Relaxed structures from a DFT study of the N-terminated rock-salt TiN(111) / fcc Rh(111) junction

They can include metastable forms and reference structures, such as a clean host or a free molecule. Learned potentials proposed many of the starting structures, and made any amorphous part.

The stack (N35Rh45Ti28), relaxed in r2SCAN under constraints:
108
Lattice="7.9902 0 0 -3.9951 6.9197 0 0 0 34" pbc="T T F"
N 0 0 6.5
N 5.137 0.989 6.5
N 2.283 1.977 6.5
N -0.571 2.966 6.5
N 4.566 3.954 6.5
N 1.712 4.943 6.5
N -1.141 5.931 6.5
Ti 1.712 0.33 7.714
Ti 6.849 1.318 7.714
Ti 3.995 2.307 7.714
Ti 1.141 3.295 7.714
Ti -1.712 4.284 7.714
Ti 3.424 5.272 7.714
Ti 0.571 6.261 7.714
N 3.424 0.659 8.929
N 0.571 1.648 8.929
N 5.707 2.636 8.929
N 2.854 3.625 8.929
N 0 4.613 8.929
N -2.854 5.602 8.929
N 2.283 6.59 8.929
Ti 0 0 10.143
Ti 5.137 0.989 10.143
Ti 2.283 1.977 10.143
Ti -0.571 2.966 10.143
Ti 4.566 3.954 10.143
Ti 1.712 4.943 10.143
Ti -1.141 5.931 10.143
N 1.72 0.326 11.352
N 6.842 1.313 11.352
N 3.998 2.306 11.354
N 1.141 3.303 11.352
N -1.713 4.286 11.354
N 3.422 5.27 11.354
N 0.571 6.26 11.359
Ti 0.571 1.647 12.534
Ti 3.432 0.661 12.58
Ti 5.72 2.644 12.563
Ti 2.856 3.61 12.563
Ti -0.006 4.618 12.581
Ti -2.866 5.607 12.563
Ti 2.281 6.582 12.581
N 4.566 3.954 13.748
N 0.001 0.005 13.756
N 5.132 0.979 13.78
N 2.278 1.976 13.756
N -0.566 2.962 13.757
N 1.707 4.952 13.781
N -1.13 5.931 13.78
Ti 1.709 0.351 15.058
Ti 6.87 1.31 15.058
Ti 4.027 2.301 15.128
Ti 1.126 3.28 15.059
Ti -1.722 4.313 15.13
Ti 3.405 5.249 15.13
Ti 0.571 6.26 15.219
N 5.75 2.652 15.978
N 2.847 3.58 15.977
N -2.888 5.631 15.978
N 3.398 0.681 16.097
N 0.572 1.646 16.118
N -0.004 4.577 16.104
N 2.315 6.605 16.099
Rh 1.89 0.908 17.844
Rh 0.54 3.187 17.845
Rh 4.481 0.891 17.89
Rh 7.234 0.873 17.854
Rh 3.203 3.238 17.908
Rh 5.856 3.151 17.906
Rh -0.742 5.434 17.891
Rh 4.606 5.493 17.906
Rh 1.934 5.56 17.886
Rh 0.559 1.656 20.044
Rh 5.872 1.637 20.08
Rh 3.216 1.666 20.094
Rh -0.78 3.952 20.094
Rh 1.882 3.985 20.079
Rh 4.555 3.962 20.102
Rh -2.081 6.265 20.079
Rh 0.559 6.268 20.101
Rh 3.235 6.267 20.095
Rh 0.551 0.118 22.287
Rh 3.22 0.113 22.299
Rh 5.883 0.12 22.298
Rh -0.767 2.429 22.287
Rh 1.894 2.415 22.287
Rh 4.558 2.418 22.297
Rh -2.102 4.735 22.296
Rh 0.563 4.73 22.299
Rh 3.217 4.729 22.296
Rh 1.891 0.885 24.477
Rh 4.554 0.885 24.477
Rh 7.218 0.885 24.477
Rh 0.559 3.192 24.477
Rh 3.222 3.192 24.477
Rh 5.886 3.192 24.477
Rh -0.773 5.498 24.477
Rh 1.891 5.498 24.477
Rh 4.554 5.498 24.477
Rh 0.559 1.654 26.683
Rh 3.222 1.654 26.683
Rh 5.886 1.654 26.683
Rh -0.773 3.961 26.683
Rh 1.891 3.961 26.683
Rh 4.554 3.961 26.683
Rh -2.104 6.267 26.683
Rh 0.559 6.267 26.683
Rh 3.222 6.267 26.683

The stack (N35Rh45Ti28), relaxed in r2SCAN under constraints:
108
Lattice="7.9902 0 0 -3.9951 6.9197 0 0 0 34" pbc="T T F"
N 0 0 6.5
N 5.137 0.989 6.5
N 2.283 1.977 6.5
N -0.571 2.966 6.5
N 4.566 3.954 6.5
N 1.712 4.943 6.5
N -1.141 5.931 6.5
Ti 1.712 0.33 7.714
Ti 6.849 1.318 7.714
Ti 3.995 2.307 7.714
Ti 1.141 3.295 7.714
Ti -1.712 4.284 7.714
Ti 3.424 5.272 7.714
Ti 0.571 6.261 7.714
N 3.424 0.659 8.929
N 0.571 1.648 8.929
N 5.707 2.636 8.929
N 2.854 3.625 8.929
N 0 4.613 8.929
N -2.854 5.602 8.929
N 2.283 6.59 8.929
Ti 0 0 10.143
Ti 5.137 0.989 10.143
Ti 2.283 1.977 10.143
Ti -0.571 2.966 10.143
Ti 4.566 3.954 10.143
Ti 1.712 4.943 10.143
Ti -1.141 5.931 10.143
N 1.712 0.337 11.353
N 6.848 1.321 11.354
N 3.993 2.304 11.354
N 1.142 3.294 11.358
N -1.705 4.28 11.352
N 3.419 5.268 11.352
N 0.573 6.26 11.353
Ti -2.852 5.601 12.538
Ti 3.426 0.649 12.563
Ti 0.565 1.65 12.583
Ti 5.695 2.64 12.565
Ti 2.853 3.618 12.58
Ti 0.009 4.613 12.574
Ti 2.297 6.597 12.561
N 5.136 0.99 13.748
N 2.277 1.988 13.783
N -0.563 2.962 13.78
N 4.564 3.958 13.759
N 1.713 4.933 13.77
N -1.147 5.932 13.752
N -3.989 6.915 13.763
Ti 1.699 0.313 15.07
Ti 6.833 1.349 15.134
Ti 3.976 2.293 15.136
Ti -1.708 4.304 15.063
Ti 3.445 5.266 15.067
Ti 0.599 6.257 15.113
Ti 1.149 3.29 15.206
N 3.417 0.616 15.974
N 5.671 2.665 15.998
N -0.005 4.629 16.044
N 2.314 6.603 15.974
N 0.555 1.613 16.119
N 2.878 3.649 16.12
N -2.834 5.6 16.114
Rh 0.956 0.194 17.821
Rh 3.626 0.245 17.92
Rh 6.278 0.156 17.908
Rh -0.335 2.453 17.912
Rh 5.027 2.501 17.895
Rh 2.344 2.56 17.897
Rh -1.73 4.849 17.871
Rh 0.878 4.816 17.882
Rh 3.616 4.783 17.881
Rh -0.37 0.961 20.095
Rh 2.29 0.991 20.081
Rh 4.966 0.971 20.105
Rh -1.674 3.28 20.083
Rh 0.967 3.279 20.106
Rh 3.644 3.27 20.106
Rh -3.043 5.593 20.06
Rh -0.376 5.596 20.098
Rh 2.278 5.569 20.091
Rh 0.968 1.738 22.306
Rh 3.622 1.738 22.301
Rh 6.293 1.742 22.302
Rh -0.368 4.04 22.304
Rh 2.294 4.048 22.305
Rh 4.954 4.045 22.293
Rh -1.694 6.346 22.297
Rh 0.968 6.348 22.302
Rh 3.637 6.358 22.292
Rh 0.965 0.2 24.484
Rh 3.628 0.2 24.484
Rh 6.292 0.2 24.484
Rh -0.367 2.507 24.484
Rh 2.296 2.507 24.484
Rh 4.96 2.507 24.484
Rh -1.699 4.813 24.484
Rh 0.965 4.813 24.484
Rh 3.628 4.813 24.484
Rh -0.367 0.969 26.689
Rh 2.296 0.969 26.689
Rh 4.96 0.969 26.689
Rh -1.699 3.276 26.689
Rh 0.965 3.276 26.689
Rh 3.628 3.276 26.689
Rh -3.03 5.582 26.689
Rh -0.367 5.582 26.689
Rh 2.296 5.582 26.689

The stack (N35Rh45Ti28), relaxed in r2SCAN under constraints:
108
Lattice="7.9902 0 0 -3.9951 6.9197 0 0 0 34" pbc="T T F"
N 0 0 6.5
N 5.137 0.989 6.5
N 2.283 1.977 6.5
N -0.571 2.966 6.5
N 4.566 3.954 6.5
N 1.712 4.943 6.5
N -1.141 5.931 6.5
Ti 1.712 0.33 7.714
Ti 6.849 1.318 7.714
Ti 3.995 2.307 7.714
Ti 1.141 3.295 7.714
Ti -1.712 4.284 7.714
Ti 3.424 5.272 7.714
Ti 0.571 6.261 7.714
N 3.424 0.659 8.929
N 0.571 1.648 8.929
N 5.707 2.636 8.929
N 2.854 3.625 8.929
N 0 4.613 8.929
N -2.854 5.602 8.929
N 2.283 6.59 8.929
Ti 0 0 10.143
Ti 5.137 0.989 10.143
Ti 2.283 1.977 10.143
Ti -0.571 2.966 10.143
Ti 4.566 3.954 10.143
Ti 1.712 4.943 10.143
Ti -1.141 5.931 10.143
N 1.712 0.334 11.355
N 6.85 1.316 11.355
N 3.991 2.304 11.355
N 1.146 3.292 11.355
N -1.712 4.283 11.352
N 3.422 5.271 11.355
N 0.572 6.263 11.355
Ti 3.423 0.651 12.578
Ti 0.565 1.652 12.578
Ti 5.701 2.635 12.556
Ti 2.861 3.627 12.578
Ti 0.004 4.606 12.555
Ti -2.85 5.607 12.555
Ti 2.283 6.589 12.566
N 0.005 0.001 13.76
N 5.133 0.992 13.761
N 2.283 1.977 13.78
N -0.573 2.963 13.759
N 4.565 3.957 13.759
N 1.711 4.937 13.76
N -1.137 5.93 13.76
Ti 1.698 0.34 15.143
Ti 6.83 1.336 15.122
Ti 3.994 2.287 15.144
Ti 1.159 3.302 15.142
Ti -1.712 4.283 15.059
Ti 3.451 5.279 15.121
Ti 0.564 6.233 15.121
N -2.82 5.606 16.049
N 2.283 6.589 15.969
N 3.425 0.617 16.055
N 0.535 1.668 16.053
N 5.688 2.663 16.052
N 2.889 3.646 16.053
N -0.012 4.581 16.052
Rh -0.304 1.918 17.908
Rh 5.018 2.02 17.877
Rh 3.534 4.236 17.909
Rh 0.874 4.311 17.88
Rh -3.033 6.496 17.88
Rh -0.373 6.673 17.908
Rh 2.284 1.968 18.037
Rh -1.71 4.274 18.002
Rh 2.285 6.582 17.953
Rh 2.269 0.427 20.144
Rh 4.958 0.448 20.124
Rh 7.62 0.414 20.125
Rh 3.627 2.727 20.143
Rh 6.307 2.729 20.133
Rh 0.956 2.752 20.142
Rh 2.266 5.045 20.125
Rh 4.927 5.023 20.131
Rh -0.387 5.072 20.132
Rh 0.953 1.199 22.348
Rh 3.615 1.2 22.347
Rh 6.274 1.198 22.339
Rh -0.38 3.499 22.341
Rh 2.284 3.504 22.348
Rh 4.941 3.509 22.341
Rh -1.704 5.815 22.341
Rh 0.956 5.807 22.339
Rh 3.619 5.817 22.339
Rh -0.379 1.967 24.526
Rh 2.284 1.967 24.526
Rh 4.948 1.967 24.526
Rh -1.711 4.274 24.526
Rh 0.952 4.274 24.526
Rh 3.616 4.274 24.526
Rh -3.043 6.58 24.526
Rh -0.379 6.58 24.526
Rh 2.284 6.58 24.526
Rh 2.284 0.43 26.732
Rh 4.948 0.43 26.732
Rh 7.611 0.43 26.732
Rh 0.952 2.736 26.732
Rh 3.616 2.736 26.732
Rh 6.279 2.736 26.732
Rh -0.379 5.043 26.732
Rh 2.284 5.043 26.732
Rh 4.948 5.043 26.732

The stack (N35Rh45Ti28), relaxed in r2SCAN under constraints:
108
Lattice="7.9902 0 0 -3.9951 6.9197 0 0 0 34" pbc="T T F"
N 0 0 6.5
N 5.137 0.989 6.5
N 2.283 1.977 6.5
N -0.571 2.966 6.5
N 4.566 3.954 6.5
N 1.712 4.943 6.5
N -1.141 5.931 6.5
Ti 1.712 0.33 7.714
Ti 6.849 1.318 7.714
Ti 3.995 2.307 7.714
Ti 1.141 3.295 7.714
Ti -1.712 4.284 7.714
Ti 3.424 5.272 7.714
Ti 0.571 6.261 7.714
N 3.424 0.659 8.929
N 0.571 1.648 8.929
N 5.707 2.636 8.929
N 2.854 3.625 8.929
N 0 4.613 8.929
N -2.854 5.602 8.929
N 2.283 6.59 8.929
Ti 0 0 10.143
Ti 5.137 0.989 10.143
Ti 2.283 1.977 10.143
Ti -0.571 2.966 10.143
Ti 4.566 3.954 10.143
Ti 1.712 4.943 10.143
Ti -1.141 5.931 10.143
N 1.712 0.334 11.354
N 6.847 1.316 11.354
N 3.995 2.305 11.359
N 1.15 3.293 11.353
N -1.718 4.278 11.353
N 3.427 5.271 11.354
N 0.569 6.269 11.353
Ti 0.002 4.611 12.537
Ti 3.419 0.662 12.585
Ti 0.556 1.655 12.566
Ti 5.705 2.627 12.583
Ti 2.864 3.623 12.58
Ti -2.837 5.61 12.559
Ti 2.284 6.578 12.562
N 0 0.002 13.742
N 5.131 0.999 13.786
N 2.29 1.975 13.783
N -0.569 2.972 13.761
N 4.568 3.945 13.772
N 1.701 4.945 13.754
N -1.135 5.921 13.762
Ti 1.693 0.363 15.124
Ti 6.831 1.299 15.132
Ti 1.148 3.322 15.07
Ti -1.695 4.278 15.055
Ti 3.457 5.273 15.104
Ti 0.555 6.244 15.061
Ti 4.003 2.3 15.222
N 0.538 1.674 16
N 2.849 3.658 16.041
N -2.825 5.617 15.977
N 2.28 6.548 15.976
N 3.397 0.61 16.106
N 5.75 2.654 16.118
N 0.007 4.611 16.158
Rh -1.509 3.821 17.832
Rh -0.112 6.172 17.79
Rh -0.085 1.522 17.893
Rh 2.557 1.471 17.869
Rh 5.224 1.589 17.874
Rh 1.167 3.834 17.86
Rh 3.761 3.842 17.855
Rh -2.819 6.101 17.904
Rh 2.523 6.188 17.917
Rh 3.867 0.748 20.06
Rh 1.202 0.759 20.105
Rh 6.515 0.769 20.108
Rh -0.139 3.072 20.108
Rh 2.508 3.055 20.067
Rh 5.185 3.078 20.085
Rh -1.457 5.359 20.079
Rh 1.183 5.373 20.094
Rh 3.856 5.361 20.106
Rh -0.14 1.529 22.317
Rh 2.525 1.528 22.311
Rh 5.184 1.525 22.31
Rh -1.473 3.834 22.316
Rh 1.195 3.834 22.318
Rh 3.856 3.833 22.311
Rh -2.802 6.139 22.314
Rh -0.14 6.142 22.311
Rh 2.522 6.139 22.317
Rh 1.192 2.296 24.484
Rh 3.855 2.296 24.484
Rh 6.519 2.296 24.484
Rh -0.14 4.603 24.484
Rh 2.524 4.603 24.484
Rh 5.187 4.603 24.484
Rh -1.471 6.909 24.484
Rh 1.192 6.909 24.484
Rh 3.855 6.909 24.484
Rh 1.192 0.758 26.69
Rh 3.855 0.758 26.69
Rh 6.519 0.758 26.69
Rh -0.14 3.065 26.69
Rh 2.524 3.065 26.69
Rh 5.187 3.065 26.69
Rh -1.471 5.371 26.69
Rh 1.192 5.371 26.69
Rh 3.855 5.371 26.69

The stack (N35Rh44Ti28), relaxed in r2SCAN under constraints:
107
Lattice="7.9902 0 0 -3.9951 6.9197 0 0 0 34" pbc="T T F"
N 0 0 6.5
N 5.137 0.989 6.5
N 2.283 1.977 6.5
N -0.571 2.966 6.5
N 4.566 3.954 6.5
N 1.712 4.943 6.5
N -1.141 5.931 6.5
Ti 1.712 0.33 7.714
Ti 6.849 1.318 7.714
Ti 3.995 2.307 7.714
Ti 1.141 3.295 7.714
Ti -1.712 4.284 7.714
Ti 3.424 5.272 7.714
Ti 0.571 6.261 7.714
N 3.424 0.659 8.929
N 0.571 1.648 8.929
N 5.707 2.636 8.929
N 2.854 3.625 8.929
N 0 4.613 8.929
N -2.854 5.602 8.929
N 2.283 6.59 8.929
Ti 0 0 10.143
Ti 5.137 0.989 10.143
Ti 2.283 1.977 10.143
Ti -0.571 2.966 10.143
Ti 4.566 3.954 10.143
Ti 1.712 4.943 10.143
Ti -1.141 5.931 10.143
N 1.712 0.329 11.353
N 6.847 1.318 11.355
N 3.996 2.308 11.355
N 1.142 3.299 11.355
N -1.712 4.281 11.356
N 3.42 5.27 11.355
N 0.575 6.258 11.355
Ti 3.431 0.649 12.556
Ti 0.575 1.656 12.556
Ti 5.708 2.634 12.569
Ti 2.854 3.614 12.578
Ti -0.009 4.615 12.578
Ti -2.865 5.598 12.557
Ti 2.29 6.594 12.578
N -0.004 0.006 13.759
N 5.136 0.981 13.757
N 2.291 1.978 13.76
N -0.563 2.968 13.757
N 4.56 3.959 13.758
N 1.713 4.943 13.779
N -1.145 5.924 13.759
Ti 1.714 0.331 15.054
Ti 6.876 1.319 15.122
Ti 3.984 2.284 15.122
Ti -1.724 4.307 15.124
Ti 1.138 3.318 15.153
Ti 3.409 5.257 15.155
Ti 0.593 6.255 15.152
N 3.409 0.627 16.049
N 0.607 1.651 16.048
N 5.708 2.637 15.956
N -2.872 5.633 16.049
N 2.86 3.602 16.061
N -0.022 4.621 16.06
N 2.3 6.607 16.06
Rh 6.906 0.209 17.92
Rh 4.295 0.39 17.868
Rh 0.368 2.527 17.869
Rh 5.709 2.633 17.927
Rh 3.011 2.809 17.92
Rh -0.783 4.88 17.92
Rh 4.477 4.981 17.869
Rh 1.716 0.326 17.963
Rh 0.362 1.057 20.084
Rh 3.025 1.134 20.084
Rh 5.69 1.083 20.082
Rh -0.927 3.391 20.082
Rh 1.696 3.429 20.066
Rh 4.378 3.428 20.082
Rh -2.236 5.71 20.086
Rh 0.415 5.712 20.063
Rh 3.034 5.68 20.065
Rh -0.944 1.867 22.293
Rh 1.718 1.866 22.294
Rh 4.379 1.858 22.292
Rh -2.285 4.172 22.292
Rh 0.385 4.173 22.293
Rh 3.042 4.169 22.293
Rh -3.617 6.478 22.294
Rh -0.947 6.473 22.295
Rh 1.717 6.473 22.293
Rh 1.715 0.326 24.475
Rh 4.378 0.326 24.475
Rh 7.042 0.326 24.475
Rh 0.383 2.633 24.475
Rh 3.047 2.633 24.475
Rh 5.71 2.633 24.475
Rh -0.948 4.939 24.475
Rh 1.715 4.939 24.475
Rh 4.378 4.939 24.475
Rh 0.383 1.095 26.68
Rh 3.047 1.095 26.68
Rh 5.71 1.095 26.68
Rh -0.948 3.401 26.68
Rh 1.715 3.401 26.68
Rh 4.378 3.401 26.68
Rh -2.28 5.708 26.68
Rh 0.383 5.708 26.68
Rh 3.047 5.708 26.68

The stack (N35Rh44Ti28), relaxed in r2SCAN under constraints:
107
Lattice="7.9902 0 0 -3.9951 6.9197 0 0 0 34" pbc="T T F"
N 0 0 6.5
N 5.137 0.989 6.5
N 2.283 1.977 6.5
N -0.571 2.966 6.5
N 4.566 3.954 6.5
N 1.712 4.943 6.5
N -1.141 5.931 6.5
Ti 1.712 0.33 7.714
Ti 6.849 1.318 7.714
Ti 3.995 2.307 7.714
Ti 1.141 3.295 7.714
Ti -1.712 4.284 7.714
Ti 3.424 5.272 7.714
Ti 0.571 6.261 7.714
N 3.424 0.659 8.929
N 0.571 1.648 8.929
N 5.707 2.636 8.929
N 2.854 3.625 8.929
N 0 4.613 8.929
N -2.854 5.602 8.929
N 2.283 6.59 8.929
Ti 0 0 10.143
Ti 5.137 0.989 10.143
Ti 2.283 1.977 10.143
Ti -0.571 2.966 10.143
Ti 4.566 3.954 10.143
Ti 1.712 4.943 10.143
Ti -1.141 5.931 10.143
N 1.716 0.328 11.354
N 6.849 1.318 11.353
N 3.994 2.305 11.355
N 1.141 3.297 11.355
N -1.712 4.287 11.354
N 3.426 5.272 11.355
N 0.568 6.258 11.355
Ti 3.43 0.658 12.577
Ti 0.573 1.637 12.56
Ti 5.715 2.642 12.56
Ti 2.854 3.624 12.558
Ti -0.003 4.608 12.577
Ti -2.855 5.606 12.577
Ti 2.275 6.593 12.56
N 7.986 0.001 13.763
N 5.14 0.992 13.763
N 2.28 1.971 13.757
N -0.569 2.961 13.763
N 4.573 3.954 13.757
N 1.709 4.949 13.757
N -1.141 5.931 13.779
Ti 1.73 0.35 15.148
Ti 6.85 1.318 15.094
Ti 4.023 2.314 15.107
Ti 1.135 3.267 15.107
Ti -1.738 4.289 15.149
Ti 3.405 5.292 15.107
Ti 0.581 6.234 15.15
N 3.455 0.678 16.041
N 2.854 3.624 15.963
N 0.002 4.577 16.042
N -2.885 5.618 16.042
N 0.556 1.636 16.058
N 5.724 2.628 16.058
N 2.282 6.609 16.058
Rh 1.327 1.344 17.9
Rh 4.062 1.291 17.876
Rh 5.59 3.437 17.901
Rh 2.851 3.621 17.937
Rh 0.228 3.74 17.875
Rh 4.266 5.835 17.875
Rh 1.643 6.085 17.898
Rh -1.142 5.929 17.978
Rh 0.152 0.54 20.08
Rh 2.821 0.533 20.099
Rh 5.529 0.578 20.081
Rh -1.121 2.821 20.083
Rh 1.509 2.844 20.092
Rh 4.194 2.844 20.092
Rh -2.451 5.136 20.097
Rh 0.194 5.189 20.098
Rh 2.851 5.17 20.09
Rh 1.516 1.315 22.313
Rh 4.181 1.312 22.311
Rh 6.846 1.311 22.303
Rh 0.189 3.619 22.312
Rh 2.851 3.619 22.314
Rh 5.514 3.613 22.313
Rh -1.144 5.924 22.32
Rh 1.524 5.925 22.313
Rh 4.183 5.922 22.312
Rh 0.188 2.08 24.484
Rh 2.851 2.08 24.484
Rh 5.515 2.08 24.484
Rh -1.144 4.387 24.484
Rh 1.52 4.387 24.484
Rh 4.183 4.387 24.484
Rh -2.475 6.693 24.484
Rh 0.188 6.693 24.484
Rh 2.851 6.693 24.484
Rh 0.188 0.542 26.689
Rh 2.851 0.542 26.689
Rh 5.515 0.542 26.689
Rh -1.144 2.849 26.689
Rh 1.52 2.849 26.689
Rh 4.183 2.849 26.689
Rh -2.475 5.156 26.689
Rh 0.188 5.156 26.689
Rh 2.851 5.156 26.689

One of the parted halves (N35Ti28), relaxed in r2SCAN with the first 28 atoms held:
63
Lattice="7.9902 0 0 -3.9951 6.9197 0 0 0 34" pbc="T T F"
N 0 0 6.5
N 5.137 0.989 6.5
N 2.283 1.977 6.5
N -0.571 2.966 6.5
N 4.566 3.954 6.5
N 1.712 4.943 6.5
N -1.141 5.931 6.5
Ti 1.712 0.33 7.714
Ti 6.849 1.318 7.714
Ti 3.995 2.307 7.714
Ti 1.141 3.295 7.714
Ti -1.712 4.284 7.714
Ti 3.424 5.272 7.714
Ti 0.571 6.261 7.714
N 3.424 0.659 8.929
N 0.571 1.648 8.929
N 5.707 2.636 8.929
N 2.854 3.625 8.929
N 0 4.613 8.929
N -2.854 5.602 8.929
N 2.283 6.59 8.929
Ti 0 0 10.143
Ti 5.137 0.989 10.143
Ti 2.283 1.977 10.143
Ti -0.571 2.966 10.143
Ti 4.566 3.954 10.143
Ti 1.712 4.943 10.143
Ti -1.141 5.931 10.143
N 1.712 0.329 11.364
N 6.849 1.318 11.364
N 3.995 2.306 11.364
N 1.141 3.296 11.364
N -1.712 4.284 11.364
N 3.424 5.272 11.364
N 0.57 6.261 11.364
Ti 3.423 0.659 12.602
Ti 0.569 1.647 12.6
Ti 5.707 2.635 12.601
Ti 2.853 3.624 12.602
Ti 0 4.612 12.602
Ti -2.855 5.601 12.601
Ti 2.283 6.59 12.6
N 0 0 13.716
N 5.136 0.989 13.715
N 2.283 1.977 13.715
N -0.571 2.966 13.716
N 4.566 3.955 13.716
N 1.712 4.943 13.716
N -1.142 5.931 13.715
Ti 1.712 0.329 15.259
Ti 6.849 1.317 15.259
Ti 3.995 2.306 15.26
Ti 1.142 3.294 15.259
Ti -1.712 4.283 15.259
Ti 3.424 5.272 15.259
Ti 0.571 6.26 15.259
N 3.424 0.659 15.996
N 0.571 1.647 15.995
N 5.708 2.636 15.996
N 2.854 3.624 15.996
N 0 4.613 15.996
N -2.854 5.601 15.996
N 2.283 6.59 15.995

One of the parted halves (Rh45), relaxed in r2SCAN with the first 18 atoms held:
45
Lattice="7.9902 0 0 -3.9951 6.9197 0 0 0 34" pbc="T T F"
Rh -0.379 1.967 24.526
Rh 2.284 1.967 24.526
Rh 4.948 1.967 24.526
Rh -1.711 4.274 24.526
Rh 0.952 4.274 24.526
Rh 3.616 4.274 24.526
Rh -3.043 6.58 24.526
Rh -0.379 6.58 24.526
Rh 2.284 6.58 24.526
Rh 2.284 0.43 26.732
Rh 4.948 0.43 26.732
Rh 7.611 0.43 26.732
Rh 0.952 2.736 26.732
Rh 3.616 2.736 26.732
Rh 6.279 2.736 26.732
Rh -0.379 5.043 26.732
Rh 2.284 5.043 26.732
Rh 4.948 5.043 26.732
Rh -0.379 1.973 17.963
Rh 2.284 1.971 17.963
Rh 4.949 1.971 17.962
Rh -1.711 4.277 17.963
Rh 0.954 4.278 17.962
Rh 3.615 4.279 17.962
Rh -3.04 6.584 17.962
Rh -0.379 6.586 17.962
Rh 2.284 6.583 17.962
Rh 2.284 0.431 20.127
Rh 4.948 0.432 20.127
Rh 7.612 0.432 20.128
Rh 0.953 2.738 20.128
Rh 3.617 2.738 20.127
Rh 6.28 2.738 20.127
Rh -0.379 5.044 20.128
Rh 2.284 5.045 20.127
Rh 4.948 5.045 20.127
Rh 0.953 1.2 22.33
Rh 3.616 1.199 22.329
Rh 6.279 1.2 22.329
Rh -0.379 3.506 22.329
Rh 2.284 3.506 22.329
Rh 4.948 3.506 22.329
Rh -1.711 5.812 22.329
Rh 0.953 5.812 22.329
Rh 3.616 5.812 22.33
